Relaxed structures from a DFT study of these cases:
- (cyclopentadienyl)tris(dimethylamido)hafnium adsorbed on a full inhibitor layer of diethyl sulfide (bound by Et2S → C2H5S* + C2H5*; 2.7 per nm²) on bare W(110)
- the reaction HfCp(NMe2)3 → C11H22HfN3* + H* (by C-H scission; HfCp(NMe2)3 = (cyclopentadienyl)tris(dimethylamido)hafnium) at a full inhibitor layer of diethyl sulfide (bound by Et2S → C2H5S* + C2H5*; 2.7 per nm²) on bare W(110)
- the reaction [C2H5S]* + HfCp(NMe2)3 → NMe2* + [C2H5S]Hf(C5H5)(NMe2)2 (HfCp(NMe2)3 = (cyclopentadienyl)tris(dimethylamido)hafnium) at a full inhibitor layer of diethyl sulfide (bound by Et2S → C2H5S* + C2H5*; 2.7 per nm²) on bare W(110)
- the reaction HfCp(NMe2)3 → Hf(C5H5)(NMe2)2* + NMe2* (HfCp(NMe2)3 = (cyclopentadienyl)tris(dimethylamido)hafnium) at a full inhibitor layer of diethyl sulfide (bound by Et2S → C2H5S* + C2H5*; 2.7 per nm²) on bare W(110)
- (cyclopentadienyl)tris(dimethylamido)hafnium adsorbed on a full inhibitor layer of diethyl sulfide (bound by Et2S → C2H5S* + C2H5*; 2.7 per nm²), less one molecule per cell, on bare W(110)
- the reaction HfCp(NMe2)3 → C11H22HfN3* + H* (by C-H scission; HfCp(NMe2)3 = (cyclopentadienyl)tris(dimethylamido)hafnium) at a full inhibitor layer of diethyl sulfide (bound by Et2S → C2H5S* + C2H5*; 2.7 per nm²), less one molecule per cell, on bare W(110)

They can include metastable forms and reference structures, such as a clean host or a free molecule. Learned potentials proposed many of the starting structures, and made any amorphous part.

A slab (C23H53HfN3S3W84), relaxed in r2SCAN+rVV10 with the first 42 atoms held:
167
Lattice="12.9382 0 0 -5.9863 11.47 0 0 0 30" pbc="T T F"
W 3.862 0.273 6
W 11.586 0.819 6
W 6.373 1.365 6
W 1.159 1.912 6
W 8.883 2.458 6
W 3.669 3.004 6
W -1.545 3.55 6
W 6.179 4.096 6
W 0.965 4.643 6
W 8.69 5.189 6
W 3.476 5.735 6
W -1.738 6.281 6
W 5.986 6.827 6
W 0.772 7.374 6
W 8.497 7.92 6
W 3.283 8.466 6
W -1.931 9.012 6
W 5.793 9.558 6
W 0.579 10.104 6
W -4.635 10.651 6
W 3.09 11.197 6
W 0 0 8.235
W 7.724 0.546 8.235
W 2.51 1.092 8.235
W 10.235 1.639 8.235
W 5.021 2.185 8.235
W -0.193 2.731 8.235
W 7.531 3.277 8.235
W 2.317 3.823 8.235
W 10.042 4.37 8.235
W 4.828 4.916 8.235
W -0.386 5.462 8.235
W 7.338 6.008 8.235
W 2.124 6.554 8.235
W -3.09 7.101 8.235
W 4.635 7.647 8.235
W -0.579 8.193 8.235
W 7.145 8.739 8.235
W 1.931 9.285 8.235
W -3.283 9.832 8.235
W 4.441 10.378 8.235
W -0.772 10.924 8.235
W 3.866 0.284 10.48
W 11.587 0.815 10.473
W 6.371 1.365 10.48
W 1.151 1.897 10.478
W 8.874 2.468 10.472
W 3.65 2.997 10.453
W -1.54 3.547 10.482
W 6.173 4.099 10.473
W 0.981 4.641 10.452
W 8.693 5.187 10.485
W 3.482 5.746 10.467
W -1.737 6.285 10.481
W 5.987 6.831 10.469
W 0.77 7.364 10.482
W 8.484 7.923 10.457
W 3.276 8.461 10.477
W -1.934 9.013 10.468
W 5.796 9.557 10.478
W 0.588 10.104 10.471
W -4.622 10.656 10.466
W 3.098 11.193 10.46
W 7.672 0.531 12.641
W 5.008 2.236 12.644
W -0.172 2.737 12.62
W 2.3 3.84 12.588
W 4.782 4.905 12.608
W 7.285 6 12.649
W -0.525 8.215 12.647
W 7.158 8.724 12.65
W -3.291 9.782 12.633
W 4.408 10.344 12.641
W 2.502 1.069 12.74
W 10.253 1.664 12.657
W 7.536 3.35 12.703
W 10.013 4.301 12.7
W -0.373 5.408 12.658
W 2.126 6.579 12.693
W -3.035 7.121 12.665
W 4.66 7.653 12.674
W 1.931 9.297 12.683
W -0.808 10.916 12.656
W 6.945 11.448 12.66
S 11.26 0.332 14.444
S 6.654 1.862 14.404
S -2.029 5.755 14.402
C 6.46 7.494 14.412
C 1.172 8.063 14.439
C -2.531 11.064 14.383
H 6.796 6.414 14.609
H 1.513 6.988 14.645
H 5.341 7.387 14.634
H 0.054 7.961 14.633
H 2.529 1.683 14.656
H -2.985 10.09 14.737
H -1.442 10.956 14.684
C 2.844 0.72 15.209
H 1.85 4.259 15.456
H 6.952 9.365 15.459
H 1.469 9.938 15.527
C 7.044 8.283 15.602
C 1.693 8.874 15.643
H 1.947 0.384 15.727
H 8.107 8.057 15.699
H 2.775 8.764 15.722
H 3.85 5.024 15.776
H 3.558 1.144 15.92
H 9.062 2.189 16.028
H 5.596 4.912 15.973
H 4.817 10.014 16.002
H 8.259 3.746 16.086
C 4.684 11.094 16.076
H 3.616 11.32 16.087
C 6.911 2.082 16.232
C -2.219 5.682 16.243
C 1.415 4.225 16.446
H 9.66 5.471 16.404
H -2.343 7.828 16.445
C 8.246 2.738 16.504
C 4.663 5.214 16.477
H 6.539 8.019 16.54
H 0.625 2.156 16.552
H 6.058 2.675 16.574
H -1.616 4.832 16.569
H 4.726 6.305 16.632
H 1.234 8.533 16.58
H 6.838 1.075 16.651
H -0.722 7.163 16.713
C -1.787 6.989 16.872
C 0.756 3.119 17.021
C 11.423 0.227 17.24
H 1.797 6.279 17.219
H 6.502 11.466 17.168
H 11.309 1.313 17.262
C 1.362 5.3 17.367
H 8.435 2.791 17.581
N 4.486 4.513 17.733
H -1.967 6.964 17.95
H -3.605 11.178 17.935
H 4.749 0.37 17.986
H 6.571 4.406 18.097
H 5.068 11.292 18.186
C 0.296 3.502 18.305
Hf 2.812 3.589 18.5
C 0.665 4.855 18.517
H 1.162 0.811 18.603
N 3.12 1.569 18.626
C 5.646 4.756 18.578
C 2.19 0.467 18.711
H 5.198 1.908 18.741
C 4.48 1.086 18.781
H 5.779 5.834 18.769
H -0.234 2.875 19.009
H 0.463 5.434 19.406
H 5.547 4.255 19.542
H 4.614 0.566 19.742
H -3.716 11.421 19.681
H 3.182 6.083 19.972
N 3.073 4.042 20.47
C 3.133 5.436 20.855
H 2.987 2.131 21.314
H 2.256 5.743 21.448
H 4.026 5.647 21.462
C 3.019 3.176 21.625
H 2.133 3.375 22.249
H 3.9 3.316 22.27

A slab (C23H53HfN3S3W84), relaxed in r2SCAN+rVV10 with the first 42 atoms held:
167
Lattice="12.9382 0 0 -5.9863 11.47 0 0 0 30" pbc="T T F"
W 3.862 0.273 6
W 11.586 0.819 6
W 6.373 1.365 6
W 1.159 1.912 6
W 8.883 2.458 6
W 3.669 3.004 6
W -1.545 3.55 6
W 6.179 4.096 6
W 0.965 4.643 6
W 8.69 5.189 6
W 3.476 5.735 6
W -1.738 6.281 6
W 5.986 6.827 6
W 0.772 7.374 6
W 8.497 7.92 6
W 3.283 8.466 6
W -1.931 9.012 6
W 5.793 9.558 6
W 0.579 10.104 6
W -4.635 10.651 6
W 3.09 11.197 6
W 0 0 8.235
W 7.724 0.546 8.235
W 2.51 1.092 8.235
W 10.235 1.639 8.235
W 5.021 2.185 8.235
W -0.193 2.731 8.235
W 7.531 3.277 8.235
W 2.317 3.823 8.235
W 10.042 4.37 8.235
W 4.828 4.916 8.235
W -0.386 5.462 8.235
W 7.338 6.008 8.235
W 2.124 6.554 8.235
W -3.09 7.101 8.235
W 4.635 7.647 8.235
W -0.579 8.193 8.235
W 7.145 8.739 8.235
W 1.931 9.285 8.235
W -3.283 9.832 8.235
W 4.441 10.378 8.235
W -0.772 10.924 8.235
W 3.855 0.282 10.463
W 11.59 0.815 10.468
W 6.373 1.375 10.46
W 1.154 1.917 10.476
W 8.874 2.473 10.451
W 3.653 3.008 10.471
W -1.549 3.542 10.472
W 6.172 4.101 10.478
W 0.973 4.643 10.47
W 8.682 5.19 10.482
W 3.469 5.72 10.47
W -1.737 6.277 10.471
W 5.978 6.824 10.492
W 0.776 7.369 10.468
W 8.49 7.928 10.477
W 3.277 8.456 10.486
W -1.931 9.008 10.464
W 5.802 9.573 10.466
W 0.589 10.107 10.468
W -4.617 10.642 10.472
W 3.102 11.195 10.458
W 7.74 0.597 12.619
W 5.045 2.147 12.608
W -0.166 2.721 12.622
W -0.401 5.458 12.626
W -3.023 7.138 12.634
W 4.599 7.701 12.598
W -0.566 8.197 12.616
W -0.734 10.892 12.585
W 6.952 11.433 12.631
W 2.561 1.031 12.728
W 10.24 1.665 12.652
W 7.558 3.343 12.696
W 2.322 3.758 12.717
W 10.018 4.316 12.681
W 4.803 4.921 12.746
W 7.298 6.014 12.668
W 2.092 6.528 12.735
W 7.148 8.688 12.727
W 1.919 9.324 12.709
W -3.298 9.82 12.675
W 4.413 10.342 12.66
S 11.313 0.344 14.386
S 6.657 1.854 14.409
S -2.046 5.751 14.433
C 0.159 9.483 14.382
C 3.77 6.609 14.588
H 7.289 6.321 14.683
C 7.131 7.455 14.668
H 2.461 9.464 14.655
H -3.07 10.164 14.702
H -0.455 10.385 14.658
C -3.138 11.304 14.663
C 3.426 4.268 14.778
C 2.094 4.947 14.765
H -0.457 8.63 14.78
C 4.493 5.308 14.869
C 2.303 6.413 14.873
H 4.225 7.569 14.892
H 3.852 0.13 14.997
H 6.139 7.522 15.118
H 3.558 3.303 15.246
H 1.216 4.487 15.203
C 1.452 9.595 15.195
H 1.617 7.105 15.331
H -3.777 7.881 15.375
H 5.344 5.228 15.545
H -5.127 11.349 15.531
H 1.551 10.592 15.615
H 9.084 3.806 15.742
C 8.126 8.009 15.697
C 1.866 0.215 15.774
H 7.965 9.082 15.838
H 1.825 1.303 15.877
H 1.505 8.852 15.996
H 8.854 1.599 16.148
C 11.214 0.12 16.238
C -2.356 5.268 16.217
H 8.426 5.369 16.212
C 6.781 2.153 16.26
H 6.789 3.24 16.364
C 9.221 4.652 16.421
H 4.202 11.276 16.441
H -1.55 4.569 16.453
H 5.905 10.764 16.46
H -0.326 1.694 16.698
H 5.859 1.752 16.679
H 10.927 2.215 16.659
H 0.224 6.071 16.689
H 8.006 7.531 16.68
H -3.83 11.262 16.746
C 8.017 1.508 16.843
H -2.221 6.183 16.796
C 11.591 1.4 16.95
H 4.174 8.632 16.942
H 7.856 0.448 17.046
Hf 3.189 5.889 17.006
H -0.146 7.743 17.135
H 5.924 8.433 17.114
H 3.616 2.237 17.415
H 4.819 3.535 17.387
H 9.113 4.309 17.455
C 0.322 6.808 17.492
C 4.96 8.24 17.6
H 8.301 1.985 17.785
C 3.955 3.149 17.935
N 4.754 6.83 17.874
N 1.704 6.994 17.875
H 11.527 1.272 18.034
N 2.923 4.153 18.025
H 1.33 2.791 18.304
H -0.287 6.451 18.336
H 6.764 6.377 18.365
H 4.93 8.837 18.525
H 1.448 8.953 18.638
C 1.779 3.682 18.771
H 1.015 4.458 18.832
C 5.749 6.306 18.784
H 4.316 2.845 18.931
C 1.811 7.959 18.948
H 5.547 5.257 19.01
H 2.845 8.057 19.276
H 5.75 6.858 19.735
H 2.058 3.402 19.798
H 1.207 7.656 19.817

A slab (C12H30S3W84), relaxed in r2SCAN+rVV10 with the first 42 atoms held:
129
Lattice="12.9382 0 0 -5.9863 11.47 0 0 0 25" pbc="T T F"
W 3.862 0.273 6
W 11.586 0.819 6
W 6.373 1.365 6
W 1.159 1.912 6
W 8.883 2.458 6
W 3.669 3.004 6
W -1.545 3.55 6
W 6.179 4.096 6
W 0.965 4.643 6
W 8.69 5.189 6
W 3.476 5.735 6
W -1.738 6.281 6
W 5.986 6.827 6
W 0.772 7.374 6
W 8.497 7.92 6
W 3.283 8.466 6
W -1.931 9.012 6
W 5.793 9.558 6
W 0.579 10.104 6
W -4.635 10.651 6
W 3.09 11.197 6
W 0 0 8.235
W 7.724 0.546 8.235
W 2.51 1.092 8.235
W 10.235 1.639 8.235
W 5.021 2.185 8.235
W -0.193 2.731 8.235
W 7.531 3.277 8.235
W 2.317 3.823 8.235
W 10.042 4.37 8.235
W 4.828 4.916 8.235
W -0.386 5.462 8.235
W 7.338 6.008 8.235
W 2.124 6.554 8.235
W -3.09 7.101 8.235
W 4.635 7.647 8.235
W -0.579 8.193 8.235
W 7.145 8.739 8.235
W 1.931 9.285 8.235
W -3.283 9.832 8.235
W 4.441 10.378 8.235
W -0.772 10.924 8.235
W 3.859 0.292 10.47
W 11.586 0.816 10.467
W 6.38 1.371 10.469
W 1.146 1.919 10.469
W 8.879 2.476 10.455
W 3.649 2.998 10.459
W -1.548 3.557 10.486
W 6.164 4.096 10.475
W 0.971 4.643 10.462
W 8.681 5.194 10.48
W 3.47 5.734 10.472
W -1.741 6.276 10.474
W 5.983 6.839 10.479
W 0.775 7.366 10.481
W 8.503 7.926 10.489
W 3.286 8.468 10.482
W -1.925 9.009 10.462
W 5.803 9.563 10.476
W 0.591 10.108 10.474
W -4.617 10.648 10.468
W 3.098 11.189 10.476
W -0.004 0.016 12.622
W 7.743 0.577 12.629
W 10.266 1.66 12.648
W -0.127 2.751 12.617
W 2.33 3.793 12.627
W 4.808 4.933 12.626
W 2.112 6.518 12.625
W -3.107 7.186 12.647
W 4.61 7.644 12.638
W -0.616 8.168 12.625
W -0.721 10.9 12.599
W 2.558 1.056 12.735
W 5.036 2.177 12.666
W 7.572 3.337 12.688
W 10.043 4.334 12.701
W -0.381 5.479 12.704
W 7.279 5.971 12.652
W 7.129 8.728 12.708
W 1.92 9.284 12.741
W -3.275 9.891 12.651
W 4.407 10.32 12.665
S 11.302 0.298 14.391
S 6.668 1.942 14.445
C 8.069 7.26 14.351
C 0.112 9.424 14.371
S -1.754 5.217 14.714
H 7.639 6.263 14.697
H 9.156 7.188 14.656
H -0.57 8.592 14.72
H 7.096 9.302 14.668
H 2.388 9.526 14.694
H -3.093 10.174 14.691
H -0.448 10.359 14.656
C -3.148 11.318 14.666
H 3.842 0.123 15.01
C 7.439 8.353 15.211
C 1.375 9.382 15.222
H -0.804 3.083 15.391
H -5.144 11.377 15.521
H 6.555 7.986 15.732
H 1.467 8.433 15.75
C 1.85 0.229 15.771
H 1.817 1.316 15.887
H 9.736 2.902 15.942
C -1.303 3.893 15.933
H 8.16 8.771 15.919
H 1.401 10.221 15.92
H 6.313 3.598 16.113
C 11.273 0.056 16.241
C 6.584 2.544 16.205
H 9.167 0.53 16.3
H 5.943 10.676 16.434
H 4.579 1.834 16.542
H 3.558 10.284 16.486
H 11.736 0.956 16.649
H 7.596 2.465 16.605
H -0.581 4.359 16.609
C 10.389 3.419 16.65
H -3.853 11.263 16.739
C 3.884 11.291 16.745
H 5.837 0.684 17.019
C 5.57 1.743 16.99
H 9.835 4.265 17.064
H 10.633 2.741 17.473
H 3.843 11.398 17.832
H 5.514 2.105 18.02

A slab (C23H53HfN3S3W84), relaxed in r2SCAN+rVV10 with the first 42 atoms held:
167
Lattice="12.9382 0 0 -5.9863 11.47 0 0 0 30" pbc="T T F"
W 3.862 0.273 6
W 11.586 0.819 6
W 6.373 1.365 6
W 1.159 1.912 6
W 8.883 2.458 6
W 3.669 3.004 6
W -1.545 3.55 6
W 6.179 4.096 6
W 0.965 4.643 6
W 8.69 5.189 6
W 3.476 5.735 6
W -1.738 6.281 6
W 5.986 6.827 6
W 0.772 7.374 6
W 8.497 7.92 6
W 3.283 8.466 6
W -1.931 9.012 6
W 5.793 9.558 6
W 0.579 10.104 6
W -4.635 10.651 6
W 3.09 11.197 6
W 0 0 8.235
W 7.724 0.546 8.235
W 2.51 1.092 8.235
W 10.235 1.639 8.235
W 5.021 2.185 8.235
W -0.193 2.731 8.235
W 7.531 3.277 8.235
W 2.317 3.823 8.235
W 10.042 4.37 8.235
W 4.828 4.916 8.235
W -0.386 5.462 8.235
W 7.338 6.008 8.235
W 2.124 6.554 8.235
W -3.09 7.101 8.235
W 4.635 7.647 8.235
W -0.579 8.193 8.235
W 7.145 8.739 8.235
W 1.931 9.285 8.235
W -3.283 9.832 8.235
W 4.441 10.378 8.235
W -0.772 10.924 8.235
W 8.879 2.468 10.448
W 3.849 0.285 10.457
W 11.593 0.814 10.468
W 6.372 1.376 10.462
W 1.154 1.915 10.475
W 3.654 3.013 10.472
W -1.545 3.54 10.463
W 6.175 4.099 10.468
W 0.978 4.653 10.479
W 8.681 5.186 10.474
W 3.462 5.73 10.462
W -1.737 6.277 10.482
W 5.978 6.827 10.491
W 0.774 7.369 10.482
W 8.497 7.922 10.49
W 3.272 8.45 10.487
W -1.933 9.008 10.46
W 5.805 9.575 10.466
W 0.588 10.108 10.458
W -4.622 10.642 10.481
W 3.097 11.198 10.465
W 7.741 0.612 12.619
W 5.048 2.144 12.611
W -0.167 2.716 12.609
W -0.424 5.446 12.646
W -3.025 7.131 12.648
W 4.611 7.703 12.59
W -0.579 8.225 12.628
W 4.433 10.357 12.642
W -0.731 10.9 12.567
W 2.551 1.018 12.725
W 10.247 1.657 12.653
W 7.544 3.343 12.683
W 2.319 3.766 12.705
W 10.01 4.302 12.656
W 4.814 4.934 12.731
W 7.303 6.01 12.669
W 7.162 8.683 12.745
W 1.937 9.334 12.705
W -3.287 9.81 12.675
W 6.951 11.426 12.654
W 2.126 6.514 12.863
H 0.352 6.829 13.668
C 0.193 9.569 14.327
S 11.309 0.36 14.437
S 6.616 1.922 14.445
S -2.057 5.594 14.477
C 3.882 6.519 14.56
H 2.502 9.504 14.59
H -0.406 10.481 14.618
C 3.533 4.219 14.721
C 2.221 4.932 14.741
H 7.29 6.277 14.681
C 7.187 7.419 14.681
H -0.443 8.714 14.708
H -3 10.143 14.686
C -3.196 11.271 14.661
C 4.601 5.236 14.817
H 4.386 7.468 14.826
C 2.434 6.415 14.939
H 3.757 0.191 15.01
H 1.32 4.458 15.127
H 6.196 7.522 15.125
C 1.484 9.625 15.135
H 3.663 3.258 15.204
H -3.71 7.762 15.424
H -5.175 11.027 15.529
H 5.369 5.164 15.581
H 1.599 10.6 15.606
H 9.118 3.483 15.69
C 8.191 7.891 15.741
C 1.756 0.05 15.76
H 1.545 1.117 15.842
H 1.531 8.82 15.871
H 8.047 8.952 15.951
H -1.408 3.959 16.077
C -2.156 4.754 16.145
H 5.414 10.139 16.138
H 3.809 10.909 16.059
C 4.884 11.095 16.106
C 6.495 2.455 16.251
H 6.905 3.463 16.291
C 9.402 4.225 16.441
H 8.662 5.029 16.417
H 5.425 2.494 16.462
H -0.727 7.345 16.602
H 8.051 7.351 16.689
H -3.88 11.161 16.738
H 8.26 1.356 16.832
H 2.122 3.141 16.759
H 0.408 2.741 16.945
H -1.827 5.493 16.877
H 10.788 1.535 17.109
Hf 1.927 6.247 17.102
H 3.898 8.215 17.131
H -0.623 9.047 17.054
H 6.739 0.509 17.152
C 11.246 0.552 17.242
C 7.224 1.487 17.154
H 5.406 7.29 17.151
H 12.326 0.686 17.299
C 1.274 3.205 17.444
H 9.374 3.763 17.434
C -0.474 8.022 17.428
C 4.489 7.501 17.722
N 1.007 4.572 17.831
N 0.885 7.808 17.884
N 3.729 6.297 17.989
H 10.901 0.144 18.196
H 7.234 1.853 18.185
H 5.392 5.021 18.221
H -1.208 7.859 18.232
H 1.513 2.58 18.318
H 1.268 9.812 18.44
H -0.916 4.105 18.592
H 4.781 8.014 18.651
C 4.474 5.324 18.75
H 3.868 4.432 18.918
C 0.017 4.608 18.892
C 1.283 8.793 18.862
H -0.225 5.637 19.165
H 2.291 8.59 19.226
H 4.779 5.721 19.73
H 0.607 8.796 19.73
H 0.381 4.094 19.794

A slab (C23H53HfN3S3W84), relaxed in r2SCAN+rVV10 with the first 42 atoms held:
167
Lattice="12.9382 0 0 -5.9863 11.47 0 0 0 30" pbc="T T F"
W 3.862 0.273 6
W 11.586 0.819 6
W 6.373 1.365 6
W 1.159 1.912 6
W 8.883 2.458 6
W 3.669 3.004 6
W -1.545 3.55 6
W 6.179 4.096 6
W 0.965 4.643 6
W 8.69 5.189 6
W 3.476 5.735 6
W -1.738 6.281 6
W 5.986 6.827 6
W 0.772 7.374 6
W 8.497 7.92 6
W 3.283 8.466 6
W -1.931 9.012 6
W 5.793 9.558 6
W 0.579 10.104 6
W -4.635 10.651 6
W 3.09 11.197 6
W 0 0 8.235
W 7.724 0.546 8.235
W 2.51 1.092 8.235
W 10.235 1.639 8.235
W 5.021 2.185 8.235
W -0.193 2.731 8.235
W 7.531 3.277 8.235
W 2.317 3.823 8.235
W 10.042 4.37 8.235
W 4.828 4.916 8.235
W -0.386 5.462 8.235
W 7.338 6.008 8.235
W 2.124 6.554 8.235
W -3.09 7.101 8.235
W 4.635 7.647 8.235
W -0.579 8.193 8.235
W 7.145 8.739 8.235
W 1.931 9.285 8.235
W -3.283 9.832 8.235
W 4.441 10.378 8.235
W -0.772 10.924 8.235
W 3.85 0.29 10.454
W 11.593 0.815 10.466
W 6.376 1.37 10.466
W 1.154 1.929 10.476
W 8.881 2.465 10.454
W 3.656 3.015 10.478
W -1.551 3.549 10.465
W 6.169 4.09 10.456
W 0.978 4.665 10.492
W 8.679 5.189 10.471
W 3.459 5.731 10.468
W -1.737 6.274 10.48
W 5.972 6.827 10.482
W 0.77 7.37 10.495
W 8.503 7.924 10.484
W 3.267 8.446 10.494
W -1.928 9.01 10.462
W 5.811 9.564 10.47
W 0.59 10.105 10.465
W -4.622 10.651 10.478
W 3.103 11.187 10.462
W 7.746 0.596 12.63
W 10.257 1.645 12.643
W 5.05 2.14 12.61
W -0.161 2.725 12.598
W 7.315 5.952 12.622
W -3.106 7.183 12.646
W 4.63 7.695 12.618
W 4.425 10.353 12.638
W -0.73 10.896 12.577
W 6.951 11.461 12.643
W 2.548 1.035 12.726
W 7.564 3.328 12.675
W 2.319 3.78 12.72
W 10.034 4.312 12.681
W 4.827 4.939 12.729
W -0.446 5.46 12.668
W -0.625 8.2 12.655
W 7.147 8.714 12.707
W 1.939 9.331 12.713
W -3.27 9.871 12.658
W 2.129 6.514 12.878
H 0.335 6.837 13.706
C 8.126 7.193 14.335
C 0.17 9.57 14.327
S 11.298 0.338 14.441
S 6.653 1.895 14.415
C 3.942 6.511 14.563
H 9.22 7.112 14.635
H -0.433 10.478 14.625
S -1.809 5.082 14.732
H 7.719 6.179 14.661
H -0.486 8.712 14.688
H 7.083 9.18 14.714
H 2.444 9.415 14.663
H -2.984 10.161 14.685
C -3.21 11.284 14.669
C 3.563 4.216 14.75
C 2.259 4.943 14.768
C 4.641 5.22 14.825
H 4.489 7.446 14.826
C 2.49 6.434 14.943
H 3.729 0.223 15.03
H 3.69 3.254 15.23
H 1.356 4.486 15.176
C 7.509 8.259 15.233
C 1.433 9.598 15.182
H -5.189 10.974 15.522
H 10.849 2.864 15.628
H 5.437 5.145 15.559
H 1.562 10.579 15.64
H -0.391 3.335 15.679
C 1.721 0.029 15.754
H 1.461 1.084 15.825
H 6.68 7.85 15.811
C -1.412 3.675 15.886
H 8.252 8.7 15.902
H 1.417 8.808 15.937
H 5.276 9.975 15.982
H 3.764 10.899 16.036
H 8.514 3.521 16.062
C 4.852 10.977 16.061
C 6.763 2.287 16.239
H 8.858 1.82 16.355
H 6.064 3.111 16.396
H -0.692 7.064 16.379
H 2.019 2.926 16.519
C 8.182 2.638 16.614
H -3.912 11.166 16.74
H 6.389 1.4 16.758
H -0.782 8.728 16.979
Hf 2.095 6.208 17.103
H 3.573 8.613 17.133
C 11.333 0.257 17.279
H 12.416 0.388 17.255
H 10.873 1.242 17.35
C -1.588 4.132 17.321
C -0.575 7.686 17.275
H 5.252 8.109 17.377
H 10.347 4.536 17.475
C 1.803 3.015 17.582
H -0.864 4.902 17.59
H 8.266 2.833 17.687
H 0.85 2.497 17.775
C 4.245 8.086 17.821
N 0.748 7.551 17.852
H -1.45 3.296 18.013
N 1.753 4.396 17.986
H -1.363 7.388 17.983
H 2.581 2.457 18.128
N 3.792 6.734 18.052
H 5.092 11.172 18.187
H 5.693 5.926 18.483
H 0.783 9.471 18.733
H 4.286 8.672 18.753
C 4.681 5.992 18.913
C 0.905 8.409 19.003
H 4.307 4.978 19.057
C 1.412 4.498 19.396
H 1.894 8.285 19.448
H 0.423 4.064 19.608
H 1.391 5.542 19.723
H 0.154 8.19 19.779
H 4.782 6.468 19.901
H 2.144 3.967 20.023

A slab (C12H30S3W84), relaxed in r2SCAN+rVV10 with the first 42 atoms held:
129
Lattice="12.9382 0 0 -5.9863 11.47 0 0 0 25" pbc="T T F"
W 3.862 0.273 6
W 11.586 0.819 6
W 6.373 1.365 6
W 1.159 1.912 6
W 8.883 2.458 6
W 3.669 3.004 6
W -1.545 3.55 6
W 6.179 4.096 6
W 0.965 4.643 6
W 8.69 5.189 6
W 3.476 5.735 6
W -1.738 6.281 6
W 5.986 6.827 6
W 0.772 7.374 6
W 8.497 7.92 6
W 3.283 8.466 6
W -1.931 9.012 6
W 5.793 9.558 6
W 0.579 10.104 6
W -4.635 10.651 6
W 3.09 11.197 6
W 0 0 8.235
W 7.724 0.546 8.235
W 2.51 1.092 8.235
W 10.235 1.639 8.235
W 5.021 2.185 8.235
W -0.193 2.731 8.235
W 7.531 3.277 8.235
W 2.317 3.823 8.235
W 10.042 4.37 8.235
W 4.828 4.916 8.235
W -0.386 5.462 8.235
W 7.338 6.008 8.235
W 2.124 6.554 8.235
W -3.09 7.101 8.235
W 4.635 7.647 8.235
W -0.579 8.193 8.235
W 7.145 8.739 8.235
W 1.931 9.285 8.235
W -3.283 9.832 8.235
W 4.441 10.378 8.235
W -0.772 10.924 8.235
W 3.857 0.291 10.471
W 11.588 0.817 10.472
W 6.377 1.37 10.472
W 1.147 1.919 10.468
W 8.883 2.471 10.461
W 3.65 2.998 10.463
W -1.55 3.559 10.481
W 6.165 4.095 10.474
W 0.971 4.648 10.461
W 8.681 5.193 10.48
W 3.471 5.733 10.471
W -1.74 6.276 10.476
W 5.985 6.837 10.479
W 0.774 7.369 10.481
W 8.503 7.926 10.49
W 3.284 8.464 10.476
W -1.927 9.01 10.464
W 5.805 9.56 10.475
W 0.589 10.109 10.472
W -4.625 10.652 10.481
W 3.097 11.188 10.469
W 12.929 0.012 12.643
W 7.736 0.577 12.634
W -0.133 2.745 12.597
W 2.331 3.799 12.625
W 4.81 4.933 12.628
W 2.115 6.517 12.624
W -3.105 7.183 12.647
W 4.614 7.645 12.631
W -0.615 8.167 12.632
W 4.41 10.332 12.637
W -0.725 10.898 12.598
W 2.548 1.054 12.733
W 10.264 1.655 12.65
W 5.028 2.179 12.67
W 7.569 3.331 12.683
W 10.05 4.319 12.701
W -0.378 5.487 12.702
W 7.286 5.964 12.652
W 7.132 8.721 12.71
W 1.927 9.29 12.733
W -3.274 9.89 12.66
C 8.092 7.244 14.35
S 11.239 0.28 14.449
S 6.675 1.919 14.44
C 0.145 9.43 14.374
H 9.184 7.166 14.649
S -1.66 5.055 14.739
H 7.661 6.247 14.692
H -0.538 8.595 14.72
H 7.091 9.268 14.688
H 2.427 9.464 14.689
H -3.075 10.19 14.697
H -0.412 10.363 14.665
C -3.177 11.332 14.675
H 3.8 0.174 15.027
H -0.636 2.868 15.099
C 7.467 8.331 15.223
C 1.413 9.376 15.224
H -5.183 11.295 15.526
C 1.797 0.199 15.771
C -0.957 3.683 15.762
H 6.605 7.946 15.768
H 1.481 8.435 15.77
H 1.709 1.283 15.879
H 8.698 3.588 15.905
H 8.199 8.76 15.912
H 1.462 10.227 15.908
H 1.001 4.55 15.973
H 5.048 9.952 16.038
H 3.652 11.043 16.074
C 4.742 10.998 16.094
C 6.846 2.53 16.192
H 6.232 3.432 16.218
H 8.9 1.897 16.35
H 11.155 3.299 16.363
C 8.295 2.788 16.531
C 0.194 4.18 16.61
H -3.888 11.256 16.744
H 6.39 1.761 16.82
H 0.589 3.366 17.225
H 12.404 0.233 17.273
C 11.315 0.252 17.287
H 10.995 1.294 17.314
H -0.122 4.988 17.273
H 8.396 3.069 17.583
H 4.993 11.245 18.212
